Relaxed crystal structures

GdLu3S6 (P21/m), relaxed in r2SCAN+rVV10:
{"group": "P2_1/m", "cell": {"a": 10.828, "b": 3.865, "c": 11.079, "beta": 109.07}, "sites": [["Gd", "2e", 0.0476, 0.25, 0.1946], ["Lu", "2e", 0.1609, 0.25, 0.5858], ["Lu", "2e", 0.4386, 0.25, 0.3331], ["Lu", "2e", 0.6812, 0.25, 0.0013], ["S", "2e", 0.1158, 0.25, 0.9638], ["S", "2e", 0.3941, 0.25, 0.5595], ["S", "2e", 0.4786, 0.25, 0.1134], ["S", "2e", 0.7381, 0.25, 0.7727], ["S", "2e", 0.8038, 0.25, 0.2505], ["S", "2e", 0.9182, 0.25, 0.5947]]}

GdLuS3 (Cmcm), relaxed in r2SCAN+rVV10:
{"group": "Cmcm", "cell": {"a": 3.787, "b": 12.385, "c": 9.377}, "sites": [["Gd", "4c", 0, 0.7482, 0.25], ["Lu", "4a", 0, 0, 0], ["S", "4c", 0, 0.0907, 0.25], ["S", "8f", 0, 0.3566, 0.0664]]}

GdYS3 (Cmcm), relaxed in r2SCAN+rVV10:
{"group": "Cmcm", "cell": {"a": 3.826, "b": 12.6, "c": 9.497}, "sites": [["Gd", "4c", 0, 0.749, 0.25], ["Y", "4a", 0, 0, 0], ["S", "4c", 0, 0.0956, 0.25], ["S", "8f", 0, 0.355, 0.0695]]}

GdYSe2S (Cmcm), relaxed in r2SCAN+rVV10:
{"group": "Cmcm", "cell": {"a": 3.98, "b": 13.049, "c": 9.519}, "sites": [["Gd", "4c", 0, 0.7379, 0.25], ["Y", "4a", 0, 0, 0], ["S", "4c", 0, 0.0936, 0.25], ["Se", "8f", 0, 0.3525, 0.0661]]}

Gd3LuS6 (Pmma), relaxed in r2SCAN+rVV10:
{"group": "Pmma", "cell": {"a": 9.454, "b": 3.815, "c": 12.545}, "sites": [["Lu", "2a", 0, 0, 0], ["Gd", "2d", 0, 0.5, 0.5], ["Gd", "2e", 0.25, 0, 0.7544], ["Gd", "2f", 0.25, 0.5, 0.2433], ["S", "2e", 0.25, 0, 0.0878], ["S", "2f", 0.25, 0.5, 0.6009], ["S", "4j", 0.0661, 0.5, 0.8591], ["S", "4i", 0.0708, 0, 0.3516]]}
